Relaxed structures from a DFT study of CH2CHCHCH adsorbed on Ru(10-15)

They can include metastable forms and reference structures, such as a clean host or a free molecule. Learned potentials proposed many of the starting structures, and made any amorphous part.

A slab (C4H5Ru80), relaxed in rev-vdW-DF2 with the first 40 atoms held:
89
Lattice="12.5651 0 0 -1.1695 10.7792 0 0 0 22.5" pbc="T T F"
Ru 6.883 0.747 6
Ru 6.591 3.442 6
Ru 6.299 6.136 6
Ru 6.006 8.831 6
Ru 0.308 0.034 6.134
Ru 0.016 2.728 6.134
Ru -0.276 5.423 6.134
Ru -0.569 8.118 6.134
Ru 4.544 1.856 6.804
Ru 4.252 4.551 6.804
Ru 3.96 7.246 6.804
Ru 3.667 9.941 6.804
Ru 10.535 1.143 6.937
Ru 10.242 3.838 6.937
Ru 9.95 6.533 6.937
Ru 9.657 9.227 6.937
Ru 2.498 0.271 7.607
Ru 2.205 2.966 7.607
Ru 1.913 5.661 7.607
Ru 1.621 8.355 7.607
Ru 8.196 2.252 7.741
Ru 7.903 4.947 7.741
Ru 7.611 7.642 7.741
Ru 7.318 10.337 7.741
Ru 0.159 1.381 8.411
Ru -0.134 4.075 8.411
Ru -0.426 6.77 8.411
Ru -0.718 9.465 8.411
Ru 6.149 0.667 8.544
Ru 5.857 3.362 8.544
Ru 5.564 6.057 8.544
Ru 5.272 8.752 8.544
Ru 10.385 2.49 9.214
Ru 10.092 5.185 9.214
Ru 9.8 7.88 9.214
Ru 9.508 10.574 9.214
Ru 3.81 1.777 9.348
Ru 3.518 4.471 9.348
Ru 3.225 7.166 9.348
Ru 2.933 9.861 9.348
Ru 8.348 0.904 10.009
Ru 8.05 3.599 10.018
Ru 7.756 6.294 10.007
Ru 7.474 8.988 10.009
Ru 1.765 0.188 10.109
Ru 1.474 2.884 10.11
Ru 1.179 5.582 10.106
Ru 0.894 8.276 10.111
Ru 5.999 2.001 10.786
Ru 5.706 4.707 10.796
Ru 5.421 7.402 10.8
Ru 5.127 10.099 10.795
Ru 11.974 1.298 10.932
Ru 11.677 3.997 10.933
Ru 11.386 6.691 10.931
Ru 11.091 9.382 10.934
Ru 3.914 0.431 11.648
Ru 3.629 3.135 11.597
Ru 3.328 5.822 11.642
Ru 9.642 2.404 11.723
Ru 9.348 5.106 11.718
Ru 9.045 7.794 11.74
Ru 3.051 8.52 11.657
Ru 8.751 10.493 11.746
Ru 1.582 1.534 12.318
Ru 1.284 4.228 12.315
Ru 0.994 6.931 12.322
Ru 0.7 9.617 12.324
Ru 7.575 0.797 12.462
Ru 7.33 3.528 12.549
Ru 6.938 6.212 12.479
Ru 6.683 8.906 12.468
Ru 11.887 2.655 13.078
Ru 11.606 5.349 13.079
Ru 11.303 8.04 13.08
Ru 11.01 10.742 13.079
Ru 4.735 7.337 13.232
Ru 4.448 10.013 13.226
Ru 5.254 1.896 13.254
Ru 4.974 4.702 13.283
C 8.023 4.033 14.583
H 9.114 4.105 14.601
C 7.445 2.754 14.783
C 5.004 3.39 14.808
H 8.131 1.904 14.906
H 7.492 4.909 14.97
C 6.066 2.519 15.19
H 4.053 3.33 15.362
H 5.908 1.762 15.969

A slab (C4H5Ru80), relaxed in rev-vdW-DF2 with the first 40 atoms held:
89
Lattice="12.5651 0 0 -1.1695 10.7792 0 0 0 22.5" pbc="T T F"
Ru 6.883 0.747 6
Ru 6.591 3.442 6
Ru 6.299 6.136 6
Ru 6.006 8.831 6
Ru 0.308 0.034 6.134
Ru 0.016 2.728 6.134
Ru -0.276 5.423 6.134
Ru -0.569 8.118 6.134
Ru 4.544 1.856 6.804
Ru 4.252 4.551 6.804
Ru 3.96 7.246 6.804
Ru 3.667 9.941 6.804
Ru 10.535 1.143 6.937
Ru 10.242 3.838 6.937
Ru 9.95 6.533 6.937
Ru 9.657 9.227 6.937
Ru 2.498 0.271 7.607
Ru 2.205 2.966 7.607
Ru 1.913 5.661 7.607
Ru 1.621 8.355 7.607
Ru 8.196 2.252 7.741
Ru 7.903 4.947 7.741
Ru 7.611 7.642 7.741
Ru 7.318 10.337 7.741
Ru 0.159 1.381 8.411
Ru -0.134 4.075 8.411
Ru -0.426 6.77 8.411
Ru -0.718 9.465 8.411
Ru 6.149 0.667 8.544
Ru 5.857 3.362 8.544
Ru 5.564 6.057 8.544
Ru 5.272 8.752 8.544
Ru 10.385 2.49 9.214
Ru 10.092 5.185 9.214
Ru 9.8 7.88 9.214
Ru 9.508 10.574 9.214
Ru 3.81 1.777 9.348
Ru 3.518 4.471 9.348
Ru 3.225 7.166 9.348
Ru 2.933 9.861 9.348
Ru 8.345 0.902 9.992
Ru 8.057 3.593 10.014
Ru 7.762 6.291 10.006
Ru 7.47 8.997 10.011
Ru 1.764 0.193 10.113
Ru 1.477 2.888 10.113
Ru 1.181 5.585 10.117
Ru 0.893 8.274 10.115
Ru 5.995 2.013 10.803
Ru 5.705 4.716 10.795
Ru 5.414 7.396 10.797
Ru 5.119 10.099 10.804
Ru 11.995 1.307 10.938
Ru 11.088 9.38 10.943
Ru 11.675 3.991 10.952
Ru 11.38 6.69 10.951
Ru 3.918 0.423 11.644
Ru 3.642 3.124 11.643
Ru 3.347 5.819 11.635
Ru 3.058 8.508 11.644
Ru 9.333 5.097 11.737
Ru 9.036 7.796 11.715
Ru 9.639 2.426 11.785
Ru 8.762 10.464 11.77
Ru 1.604 1.545 12.324
Ru 1.299 4.238 12.327
Ru 0.983 6.928 12.33
Ru 0.71 9.613 12.327
Ru 7.536 0.816 12.52
Ru 7.226 3.542 12.476
Ru 6.971 6.209 12.471
Ru 6.644 8.864 12.475
Ru 11.928 2.683 13.123
Ru 11.622 5.355 13.088
Ru 11.307 8.048 13.125
Ru 11.109 10.757 13.14
Ru 5.291 1.946 13.236
Ru 5.019 4.634 13.234
Ru 4.728 7.327 13.235
Ru 4.415 10.012 13.234
C 9.543 0.987 13.352
H 8.531 0.914 14.035
C 10.635 1.129 14.343
H 9.118 9.018 14.444
C 10.081 9.422 14.776
H 10.653 2.096 14.907
C 11.336 0.06 15.039
H 10.607 8.803 15.516
H 11.998 0.392 15.845

A slab (C4H5Ru80), relaxed in rev-vdW-DF2 with the first 40 atoms held:
89
Lattice="12.5651 0 0 -1.1695 10.7792 0 0 0 22.5" pbc="T T F"
Ru 6.883 0.747 6
Ru 6.591 3.442 6
Ru 6.299 6.136 6
Ru 6.006 8.831 6
Ru 0.308 0.034 6.134
Ru 0.016 2.728 6.134
Ru -0.276 5.423 6.134
Ru -0.569 8.118 6.134
Ru 4.544 1.856 6.804
Ru 4.252 4.551 6.804
Ru 3.96 7.246 6.804
Ru 3.667 9.941 6.804
Ru 10.535 1.143 6.937
Ru 10.242 3.838 6.937
Ru 9.95 6.533 6.937
Ru 9.657 9.227 6.937
Ru 2.498 0.271 7.607
Ru 2.205 2.966 7.607
Ru 1.913 5.661 7.607
Ru 1.621 8.355 7.607
Ru 8.196 2.252 7.741
Ru 7.903 4.947 7.741
Ru 7.611 7.642 7.741
Ru 7.318 10.337 7.741
Ru 0.159 1.381 8.411
Ru -0.134 4.075 8.411
Ru -0.426 6.77 8.411
Ru -0.718 9.465 8.411
Ru 6.149 0.667 8.544
Ru 5.857 3.362 8.544
Ru 5.564 6.057 8.544
Ru 5.272 8.752 8.544
Ru 10.385 2.49 9.214
Ru 10.092 5.185 9.214
Ru 9.8 7.88 9.214
Ru 9.508 10.574 9.214
Ru 3.81 1.777 9.348
Ru 3.518 4.471 9.348
Ru 3.225 7.166 9.348
Ru 2.933 9.861 9.348
Ru 8.351 0.907 10.021
Ru 8.052 3.605 9.996
Ru 7.764 6.296 10.016
Ru 7.469 8.992 10.008
Ru 1.769 0.191 10.115
Ru 1.47 2.886 10.115
Ru 1.18 5.583 10.111
Ru 0.89 8.274 10.113
Ru 6.001 2.026 10.766
Ru 5.706 4.714 10.787
Ru 5.42 7.408 10.789
Ru 5.134 10.106 10.805
Ru 11.97 1.297 10.936
Ru 11.676 3.993 10.934
Ru 11.386 6.689 10.932
Ru 11.095 9.383 10.931
Ru 3.913 0.424 11.636
Ru 3.605 3.117 11.62
Ru 3.34 5.805 11.644
Ru 9.65 2.417 11.715
Ru 9.042 7.799 11.747
Ru 3.047 8.512 11.655
Ru 8.751 10.493 11.745
Ru 9.323 5.095 11.751
Ru 1.576 1.53 12.328
Ru 1.279 4.23 12.325
Ru 0.998 6.922 12.325
Ru 0.702 9.615 12.328
Ru 7.576 0.795 12.497
Ru 7.298 3.541 12.51
Ru 6.98 6.21 12.464
Ru 6.674 8.905 12.47
Ru 11.891 2.652 13.082
Ru 11.591 5.348 13.079
Ru 11.297 8.041 13.076
Ru 11.004 10.735 13.08
Ru 5.215 1.911 13.246
Ru 4.725 7.347 13.215
Ru 4.417 9.98 13.23
Ru 4.967 4.677 13.28
C 7.207 2.343 14.161
H 8.006 1.558 14.383
C 6.162 2.374 15.137
C 5.294 3.535 15.304
C 5.736 4.899 15.275
H 6.812 5.095 15.293
H 4.342 3.328 15.804
H 5.135 5.621 15.836
H 6.09 1.573 15.884

A slab (C4H5Ru80), relaxed in rev-vdW-DF2 with the first 40 atoms held:
89
Lattice="12.5651 0 0 -1.1695 10.7792 0 0 0 22.5" pbc="T T F"
Ru 6.883 0.747 6
Ru 6.591 3.442 6
Ru 6.299 6.136 6
Ru 6.006 8.831 6
Ru 0.308 0.034 6.134
Ru 0.016 2.728 6.134
Ru -0.276 5.423 6.134
Ru -0.569 8.118 6.134
Ru 4.544 1.856 6.804
Ru 4.252 4.551 6.804
Ru 3.96 7.246 6.804
Ru 3.667 9.941 6.804
Ru 10.535 1.143 6.937
Ru 10.242 3.838 6.937
Ru 9.95 6.533 6.937
Ru 9.657 9.227 6.937
Ru 2.498 0.271 7.607
Ru 2.205 2.966 7.607
Ru 1.913 5.661 7.607
Ru 1.621 8.355 7.607
Ru 8.196 2.252 7.741
Ru 7.903 4.947 7.741
Ru 7.611 7.642 7.741
Ru 7.318 10.337 7.741
Ru 0.159 1.381 8.411
Ru -0.134 4.075 8.411
Ru -0.426 6.77 8.411
Ru -0.718 9.465 8.411
Ru 6.149 0.667 8.544
Ru 5.857 3.362 8.544
Ru 5.564 6.057 8.544
Ru 5.272 8.752 8.544
Ru 10.385 2.49 9.214
Ru 10.092 5.185 9.214
Ru 9.8 7.88 9.214
Ru 9.508 10.574 9.214
Ru 3.81 1.777 9.348
Ru 3.518 4.471 9.348
Ru 3.225 7.166 9.348
Ru 2.933 9.861 9.348
Ru 8.352 0.905 10.011
Ru 8.056 3.599 10.006
Ru 7.762 6.293 9.999
Ru 7.47 8.994 10.005
Ru 1.771 0.193 10.121
Ru 1.477 2.885 10.117
Ru 1.182 5.587 10.123
Ru 0.888 8.285 10.101
Ru 6.005 2.014 10.794
Ru 5.711 4.71 10.792
Ru 5.416 7.404 10.792
Ru 5.124 10.099 10.793
Ru 11.962 1.304 10.941
Ru 11.675 3.993 10.943
Ru 11.397 6.693 10.937
Ru 11.103 9.382 10.938
Ru 3.928 0.428 11.644
Ru 3.639 3.115 11.638
Ru 3.344 5.819 11.647
Ru 3.046 8.502 11.649
Ru 9.631 2.413 11.744
Ru 9.33 5.092 11.73
Ru 9.029 7.802 11.715
Ru 8.752 10.487 11.741
Ru 1.568 1.526 12.328
Ru 1.322 4.181 12.311
Ru 0.724 9.659 12.317
Ru 0.983 6.902 12.366
Ru 7.548 0.818 12.47
Ru 7.261 3.516 12.468
Ru 6.964 6.206 12.464
Ru 6.676 8.905 12.467
Ru 11.899 2.637 13.091
Ru 11.256 8.062 13.145
Ru 11.018 10.757 13.082
Ru 5.325 1.941 13.231
Ru 5.028 4.638 13.226
Ru 11.581 5.388 13.151
Ru 4.747 7.333 13.229
Ru 4.442 10.02 13.228
C 0.708 6.528 14.502
C 10.421 6.475 14.463
H 9.353 6.302 14.625
H 0.297 5.524 14.831
H 1.78 6.513 14.75
C -0.09 7.637 15.039
C 11.082 7.448 15.266
H 0.425 8.485 15.497
H 10.535 8.088 15.966

A slab (C4H5Ru80), relaxed in rev-vdW-DF2 with the first 40 atoms held:
89
Lattice="12.5651 0 0 -1.1695 10.7792 0 0 0 22.5" pbc="T T F"
Ru 6.883 0.747 6
Ru 6.591 3.442 6
Ru 6.299 6.136 6
Ru 6.006 8.831 6
Ru 0.308 0.034 6.134
Ru 0.016 2.728 6.134
Ru -0.276 5.423 6.134
Ru -0.569 8.118 6.134
Ru 4.544 1.856 6.804
Ru 4.252 4.551 6.804
Ru 3.96 7.246 6.804
Ru 3.667 9.941 6.804
Ru 10.535 1.143 6.937
Ru 10.242 3.838 6.937
Ru 9.95 6.533 6.937
Ru 9.657 9.227 6.937
Ru 2.498 0.271 7.607
Ru 2.205 2.966 7.607
Ru 1.913 5.661 7.607
Ru 1.621 8.355 7.607
Ru 8.196 2.252 7.741
Ru 7.903 4.947 7.741
Ru 7.611 7.642 7.741
Ru 7.318 10.337 7.741
Ru 0.159 1.381 8.411
Ru -0.134 4.075 8.411
Ru -0.426 6.77 8.411
Ru -0.718 9.465 8.411
Ru 6.149 0.667 8.544
Ru 5.857 3.362 8.544
Ru 5.564 6.057 8.544
Ru 5.272 8.752 8.544
Ru 10.385 2.49 9.214
Ru 10.092 5.185 9.214
Ru 9.8 7.88 9.214
Ru 9.508 10.574 9.214
Ru 3.81 1.777 9.348
Ru 3.518 4.471 9.348
Ru 3.225 7.166 9.348
Ru 2.933 9.861 9.348
Ru 8.351 0.904 10.014
Ru 8.057 3.599 10.018
Ru 7.765 6.297 10.015
Ru 7.47 8.992 10.011
Ru 1.77 0.189 10.115
Ru 1.467 2.886 10.111
Ru 1.176 5.579 10.111
Ru 0.889 8.277 10.111
Ru 5.995 2.016 10.779
Ru 5.714 4.711 10.776
Ru 5.41 7.406 10.796
Ru 5.125 10.097 10.792
Ru 11.967 1.297 10.936
Ru 11.679 3.991 10.933
Ru 11.386 6.691 10.931
Ru 11.094 9.386 10.935
Ru 3.615 3.097 11.619
Ru 3.333 5.835 11.606
Ru 3.935 0.44 11.656
Ru 9.623 2.409 11.744
Ru 9.04 7.798 11.746
Ru 3.055 8.507 11.655
Ru 8.751 10.494 11.742
Ru 9.323 5.104 11.753
Ru 1.578 1.531 12.325
Ru 1.285 4.231 12.322
Ru 0.995 6.92 12.32
Ru 0.698 9.619 12.329
Ru 7.553 0.813 12.467
Ru 7.28 3.513 12.456
Ru 7.005 6.214 12.452
Ru 6.666 8.894 12.483
Ru 11.889 2.653 13.08
Ru 11.59 5.348 13.075
Ru 11.301 8.042 13.076
Ru 11.014 10.739 13.081
Ru 4.941 4.605 13.233
Ru 4.464 10.013 13.23
Ru 5.311 1.956 13.297
Ru 4.754 7.396 13.32
C 4.703 6.022 14.8
C 5.608 4.967 15.22
H 3.675 6.019 15.214
C 5.072 3.632 15.339
H 6.685 5.132 15.334
C 5.845 2.407 15.355
H 6.927 2.507 15.501
H 4.004 3.548 15.571
H 5.412 1.574 15.923
